Relaxed structures: amorphous SiO2/HfO2 with an oxide layer of 75% Zr and 25% Bi

Each slab has the added oxide between SiO2 below and HfO2 above. Learned potentials melted, quenched and relaxed it. DFT then relaxed only its middle, for up to 12 steps.

A slab (Bi2Hf24O111Si24Zr6), relaxed in r2SCAN:
167
Lattice="10.5 0 0 0 10.5 0 0 0 29" pbc="T T F"
O 8.124 0.929 5.072
O 7.974 6.078 5.216
O 0.269 1.223 5.344
O 9.106 3.44 5.272
O 7.489 8.835 5.289
O 5.513 0.102 5.385
Si 9.298 1.867 5.71
Si 7.098 10.354 5.733
O 2.879 0.58 5.884
O 4.642 2.486 5.977
Si 8.251 4.642 5.994
O 5.643 7.14 6.009
Si 7.268 7.373 5.969
O 1.047 9.253 6.148
O 6.774 4.021 6.194
O 4.247 4.987 6.231
Si 1.318 0.357 6.264
Si 4.408 0.924 6.268
O 2.831 7.26 6.328
Si 5.257 3.793 6.663
Si 4.265 6.544 6.651
Si 1.547 7.996 7.055
O 7.22 0.104 7.345
O 9.171 1.807 7.33
O 0.276 7.023 7.337
O 9.016 5.047 7.383
O 8.074 7.434 7.403
O 1.049 0.831 7.801
O 4.71 0.629 7.858
Si 9.333 6.546 7.957
O 5.75 8.758 8.162
O 5.366 3.629 8.275
O 4.401 6.579 8.273
Si 6.03 10.327 8.399
Si 10.263 1.562 8.482
O 2.059 8.61 8.462
O 2.837 3.448 8.835
Si 5.288 7.577 9.145
O 0.289 2.907 9.196
Si 4.339 3.642 9.496
O 9.468 0.72 9.593
O 9.213 6.614 9.562
O 6.56 6.853 9.794
Si 2.59 8.053 9.926
O 8.073 8.997 9.906
O 6.057 0.232 9.986
Si 1.699 3.066 9.96
O 1.931 6.58 10.083
O 4.2 8.145 10.168
Si 7.995 7.426 10.273
O 4.654 2.369 10.382
O 4.51 4.895 10.537
Si 9.079 10.047 10.624
O 1.991 1.764 10.881
O 10.384 9.15 10.897
Si 5.269 1.11 11.146
O 1.658 4.214 11.05
O 2.258 8.78 11.33
Si 1.69 5.753 11.461
O 8.025 7.245 11.869
O 8.619 0.149 12.018
O 3.98 0.486 11.95
Si 4.471 5.232 12.135
Si 0.943 9.24 12.091
O 0.321 6.054 12.215
Si 2.556 1.208 12.311
O 6.286 1.607 12.275
Bi 8.269 2.218 12.251
O 3.022 5.952 12.439
O 5.672 6.255 12.569
O 1.355 0.178 12.749
O 8.008 4.769 12.742
Si 7.258 6.187 12.837
O 4.664 3.948 13.062
O 0.181 3.427 13.355
O 0.467 8.492 13.426
O 2.671 2.116 13.668
Zr 9.857 5.148 13.708
O 8.221 2.045 14.318
O 7.781 6.671 14.317
Zr 4.468 2.978 14.759
O 0.511 6.229 14.918
O 8.706 9.89 14.9
Zr 0.973 2.774 15.054
Zr 0.354 9.529 15.087
O 5.52 1.357 15.187
O 0.601 0.925 15.446
Zr 7.358 0.947 15.619
Bi 2.352 6.436 15.633
Zr 7.928 8.194 15.587
O 2.675 3.758 15.776
O 9.879 3.979 15.762
O 5.687 4.101 15.816
O 6.335 9.289 15.964
O 2.002 8.607 16.099
O 9.862 8.309 16.427
O 7.717 2.477 17.288
O 1.38 5.609 17.478
O 4.253 2.65 17.649
O 0.829 2.774 17.62
Hf 9.342 3.748 17.645
O 7.756 5.089 17.707
O 4.299 7.929 17.695
O 7.7 7.864 17.687
O 7.861 10.446 17.71
O 4.294 10.453 17.749
Hf 5.946 3.932 17.753
O 4.255 5.207 17.801
Hf 2.673 9.23 17.94
O 0.732 10.194 17.904
Hf 2.61 3.843 17.952
Hf 5.94 9.115 17.994
Hf 9.443 9.166 18.202
Hf 0.787 1.313 19.216
Hf 4.3 1.332 19.239
Hf 7.741 1.318 19.24
O 9.472 2.374 19.245
Hf 7.747 6.425 19.22
Hf 4.288 6.55 19.247
O 2.333 7.696 19.221
O 6.085 2.457 19.343
Hf 0.824 6.329 19.28
O 9.665 7.587 19.352
O 2.523 2.415 19.469
O 9.641 5.054 19.506
O 6.044 7.651 19.486
O 2.514 5.104 19.737
O 6.045 5.162 19.654
O 2.573 10.424 19.686
O 6.065 10.399 19.666
O 9.494 10.44 19.782
O 0.797 1.029 21.357
O 4.297 1.036 21.353
O 7.797 1.036 21.355
O 0.801 6.279 21.36
O 4.298 6.287 21.358
O 7.797 6.288 21.361
O 7.801 3.762 21.549
O 0.798 9.003 21.542
O 0.799 3.753 21.551
O 4.298 3.761 21.554
O 4.299 9.01 21.556
O 7.797 9.01 21.554
Hf 2.548 4.874 21.843
Hf 6.049 4.879 21.839
Hf 9.552 4.877 21.842
Hf 2.547 10.123 21.835
Hf 6.047 10.127 21.841
Hf 9.549 10.125 21.836
Hf 0.797 2.285 22.942
Hf 4.297 2.288 22.939
Hf 7.798 2.292 22.938
Hf 0.798 7.54 22.94
Hf 4.297 7.538 22.945
Hf 7.797 7.542 22.945
O 2.546 0.993 23.307
O 6.045 0.998 23.31
O 9.547 0.995 23.309
O 2.551 6.246 23.315
O 6.046 6.247 23.313
O 9.548 6.248 23.314
O 2.546 3.435 23.371
O 6.05 3.438 23.363
O 9.548 3.438 23.368
O 2.543 8.688 23.366
O 6.048 8.69 23.372
O 9.552 8.69 23.365

A slab (Bi2Hf24O111Si24Zr6), relaxed in r2SCAN:
167
Lattice="10.5 0 0 0 10.5 0 0 0 29" pbc="T T F"
O 7.371 4.934 5.113
O 4.651 5.591 5.085
O 2.756 3.813 5.321
O 6.246 7.569 5.3
O 1.428 1.684 5.36
O 9.384 2.866 5.355
O 9.777 0.232 5.625
Si 6.162 5.963 5.602
O 4.251 1.66 5.787
Si 10.389 1.69 5.929
Si 8.045 3.649 5.941
Si 3.29 5.213 5.904
O 2.093 6.323 5.916
O 6.211 10.37 5.926
Si 2.782 2.344 6.009
O 6.855 2.518 5.965
O 8.3 8.687 6.073
Si 6.706 8.83 6.246
O 0.492 8.458 6.263
Si 5.757 1.38 6.4
Si 9.676 9.382 6.508
Si 1.117 7.121 6.955
O 6.214 5.723 7.208
O 8.59 4.231 7.381
O 3.717 4.89 7.434
O 10.267 6.33 7.441
O 10.495 1.789 7.56
O 2.528 2.356 7.628
O 6.161 8.542 7.743
O 5.701 1.542 8.013
O 9.468 9.701 8.079
O 0.676 4.146 8.245
Si 9.78 4.975 8.207
Si 5.046 5.304 8.239
O 2.06 7.514 8.226
Si 1.121 2.605 8.402
O 5.673 4.042 9.017
Si 5.455 2.471 9.312
O 4.222 6.307 9.302
Si 6.505 8.674 9.324
O 8.653 1.3 9.509
Si 9.143 10.251 9.548
O 9.086 5.446 9.562
Si 2.718 6.922 9.614
O 3.957 2.276 9.822
O 1.393 2.024 9.897
O 6.666 7.184 9.931
O 7.815 9.405 9.87
O 5.315 9.489 10.061
O 1.707 5.954 10.514
O 6.375 2.052 10.555
O 2.886 8.172 10.617
Si 2.769 1.799 10.731
Si 7.953 1.942 10.83
O 10.224 10.16 10.758
O 8.682 3.348 11.006
Si 8.703 4.928 11.043
O 3.114 0.4 11.507
Si 6.739 6.872 11.526
O 7.215 5.325 11.57
Zr 4.28 9.027 11.603
O 9.901 5.517 11.935
Si 0.945 5.999 11.987
O 2.726 2.724 12.1
O 8.232 1.073 12.16
O 5.35 7.38 12.186
O 8.002 7.583 12.258
O 0.217 2.404 12.464
Zr 10.058 0.498 12.578
O 1.07 7.381 12.774
Si 1.434 3.249 13.038
O 1.562 4.839 12.978
O 9.621 9.208 13.54
Hf 3.301 1.157 13.578
Si 8.215 8.408 13.618
O 6.999 9.479 13.576
O 4.487 9.905 13.623
O 1.461 10.455 13.835
O 4.844 2.192 13.988
O 1.86 2.586 14.448
Zr 1.068 8.54 14.446
Si 5.796 9.717 14.608
O 8.194 7.633 15.025
O 9.75 1.399 15.056
O 2.573 7.586 15.214
O 6.331 0.458 15.543
Bi 4.201 6.236 15.509
O 5.543 8.442 15.595
O 3.223 0.854 15.669
Zr 1.166 1.045 15.914
Hf 4.876 2.188 15.973
O 0.342 9.541 16.071
Hf 8.16 1.434 16.168
O 6.761 2.992 16.222
O 3.865 3.906 16.206
O 6.444 5.848 16.739
Hf 7.091 7.665 16.752
O 8.882 2.815 17.539
O 1.461 2.876 17.554
O 3.849 6.263 17.565
O 8.701 0.27 17.672
O 1.363 0.405 17.846
O 4.999 1.348 17.841
Hf 7.127 4.219 17.82
O 8.842 5.355 17.913
O 8.678 8.05 17.941
O 1.418 5.41 17.993
Hf 3.127 4.24 18.061
O 1.729 8.374 18.07
Zr 10.41 9.328 18.184
Bi 3.73 9.389 18.24
Hf 10.404 4.065 18.32
O 5.871 8.046 18.372
O 5.2 4.139 18.607
Hf 5.045 6.48 19.336
Zr 1.755 6.888 19.445
Hf 8.572 1.402 19.452
Hf 1.636 1.562 19.461
O 3.242 2.78 19.531
O 7.186 2.937 19.461
Hf 8.833 6.687 19.486
Hf 5.286 2.104 19.594
O 10.379 2.673 19.728
O 10.434 7.916 19.733
O 6.959 5.76 19.795
O 3.586 7.907 19.765
O 10.293 0.121 19.874
O 3.249 0.194 19.896
O 3.279 5.403 19.924
O 6.841 0.467 19.951
O 10.339 5.37 19.96
O 1.616 1.362 21.579
O 5.111 1.36 21.573
O 8.619 1.363 21.572
O 1.616 6.611 21.576
O 5.114 6.611 21.576
O 8.617 6.614 21.573
O 1.614 4.088 21.769
O 5.111 4.09 21.765
O 8.613 4.092 21.766
O 1.617 9.337 21.767
O 5.112 9.339 21.771
O 8.616 9.343 21.767
Hf 3.363 5.209 22.061
Hf 6.863 5.209 22.059
Hf 10.363 5.208 22.059
Hf 3.364 10.458 22.065
Hf 6.864 10.457 22.058
Hf 10.367 10.46 22.06
Hf 1.614 2.624 23.161
Hf 5.112 2.623 23.154
Hf 8.614 2.622 23.154
Hf 1.614 7.873 23.159
Hf 5.114 7.872 23.16
Hf 8.615 7.875 23.156
O 3.365 1.335 23.534
O 6.865 1.333 23.524
O 10.364 1.334 23.531
O 3.364 6.584 23.531
O 6.865 6.584 23.528
O 10.365 6.585 23.527
O 3.364 3.776 23.587
O 6.861 3.773 23.581
O 10.361 3.775 23.585
O 3.363 9.025 23.591
O 6.864 9.025 23.584
O 10.365 9.027 23.585

A slab (Bi2Hf24O111Si24Zr6), relaxed in r2SCAN:
167
Lattice="10.5 0 0 0 10.5 0 0 0 30" pbc="T T F"
O 0.847 8.879 5.469
O 0.932 1.259 5.684
O 0.265 6.257 5.795
O 2.784 7.264 5.811
Si 1.23 7.497 6.239
Si 0.783 10.255 6.32
O 1.045 3.868 6.389
O 5.348 8.243 6.421
O 8.918 4.305 6.458
O 4.71 5.647 6.549
Si 10.377 4.962 6.702
Si 4.135 7.156 6.668
Si 1.398 2.364 6.813
O 9.794 10.191 6.916
O 8.168 1.87 7.039
O 2.973 2.084 7.115
O 4.761 0.127 7.205
O 6.418 3.913 7.236
O 2.071 10.156 7.338
Si 7.937 3.423 7.413
O 7.31 9.97 7.421
Si 5.804 9.42 7.489
Si 8.584 0.428 7.663
Si 3.33 0.616 7.744
Si 5.347 4.935 7.864
O 1.03 7.616 7.868
O 0.608 2.029 8.194
O 3.703 7.353 8.227
O 10.328 5.417 8.265
O 4.253 4.157 8.773
O 5.888 6.121 8.886
O 8.192 3.64 8.986
Si 0.256 6.779 9.033
O 5.713 8.797 8.993
O 9.165 0.664 9.185
Si 4.938 7.411 9.283
O 3.46 0.611 9.352
Si 0.117 1.249 9.573
O 9.767 7.907 9.691
O 1.317 6.261 10.15
O 0.603 10.3 10.202
Si 4.586 3.924 10.347
Si 7.604 3.593 10.477
Si 4.322 0.848 10.748
O 0.073 2.346 10.733
O 4.638 2.394 10.688
O 6.161 4.31 10.719
Si 9.981 9.178 10.719
O 5.8 0.121 10.824
O 4.467 7.336 10.836
O 7.553 2.043 10.964
O 3.333 4.597 11.053
O 8.434 9.854 11.123
O 8.799 4.35 11.286
Si 7.26 0.517 11.409
Si 1.981 5.441 11.383
Si 10.129 3.476 11.814
O 0.875 4.456 11.991
O 3.616 0.674 12.183
O 10.315 8.672 12.187
Si 3.844 7.372 12.386
O 2.532 6.432 12.498
O 3.192 8.806 12.674
O 7.357 0.412 13.027
O 9.539 2.887 13.172
Zr 8.756 9.245 13.377
O 4.899 7.013 13.543
O 7.665 7.668 13.507
Si 3.542 10.154 13.465
Bi 8.03 4.175 13.919
O 4.968 9.869 14.266
O 2.336 0.102 14.451
O 9.496 5.378 14.641
O 10.199 9.793 14.743
Zr 6.138 8.07 14.799
O 4.884 2.07 14.871
Zr 6.469 0.955 14.995
Si 0.947 0.256 15.298
O 7.894 2.527 15.295
O 7.609 9.54 15.262
O 0.447 1.769 15.453
O 1.447 6.09 15.676
Si 10.38 5.779 15.957
Bi 3.363 5.662 16.443
O 9.748 7.182 16.524
O 6.119 7.358 16.576
Hf 9.448 2.414 16.668
O 5.855 0.69 16.841
Zr 4.375 2.379 16.832
O 10.339 4.36 16.849
Zr 9.34 9.2 16.773
O 1.021 10.106 16.779
O 5.62 3.849 16.939
O 2.743 3.751 16.992
O 8.939 0.586 17.141
O 2.981 1.513 18.261
O 8.118 2.78 18.287
O 7.761 9.056 18.301
O 2.478 5.965 18.395
O 0.228 2.229 18.475
Hf 1.164 4.102 18.622
O 5.102 5.738 18.617
O 7.677 5.685 18.56
Hf 6.437 7.365 18.701
O 2.438 9.049 18.712
O 10.351 9.037 18.657
O 5.219 9.123 18.686
Hf 6.407 0.246 18.758
Zr 1.369 0.328 18.824
O 5.417 2.147 18.819
Hf 6.486 4.031 18.831
O 0.043 5.783 18.899
Hf 1.217 7.472 19.158
O 2.715 3.829 19.937
O 7.94 0.522 20.073
Hf 3.854 2.067 20.141
Hf 9.158 2.285 20.058
Hf 3.844 5.651 20.158
Hf 8.97 5.687 20.176
Hf 3.843 9.12 20.192
Hf 8.997 9.207 20.163
O 7.882 7.487 20.293
O 2.655 0.404 20.473
O 10.454 0.443 20.495
O 0.001 3.868 20.497
O 7.919 3.928 20.471
O 5.214 0.348 20.558
O 5.188 3.994 20.577
O 2.638 7.338 20.563
O 5.192 7.388 20.558
O 10.399 7.531 20.688
O 4.059 2.184 22.254
O 9.306 2.182 22.25
O 4.054 5.675 22.256
O 9.303 5.675 22.258
O 4.058 9.175 22.257
O 9.306 9.172 22.256
O 6.583 2.177 22.446
O 1.332 2.178 22.451
O 1.329 5.677 22.459
O 6.581 5.676 22.453
O 1.332 9.175 22.454
O 6.582 9.176 22.451
Hf 0.22 0.427 22.738
Hf 5.47 0.427 22.74
Hf 0.217 3.926 22.743
Hf 5.466 3.926 22.739
Hf 0.217 7.426 22.746
Hf 5.467 7.424 22.74
Hf 2.804 2.177 23.838
Hf 8.054 2.177 23.835
Hf 2.803 5.675 23.843
Hf 8.052 5.675 23.841
Hf 2.803 9.175 23.841
Hf 8.052 9.175 23.839
O 4.097 0.429 24.21
O 9.346 0.429 24.205
O 4.095 3.926 24.212
O 9.345 3.925 24.215
O 4.094 7.425 24.211
O 9.344 7.426 24.216
O 1.657 0.427 24.264
O 6.907 0.428 24.264
O 1.654 3.925 24.27
O 6.904 3.925 24.264
O 1.654 7.428 24.274
O 6.904 7.427 24.267
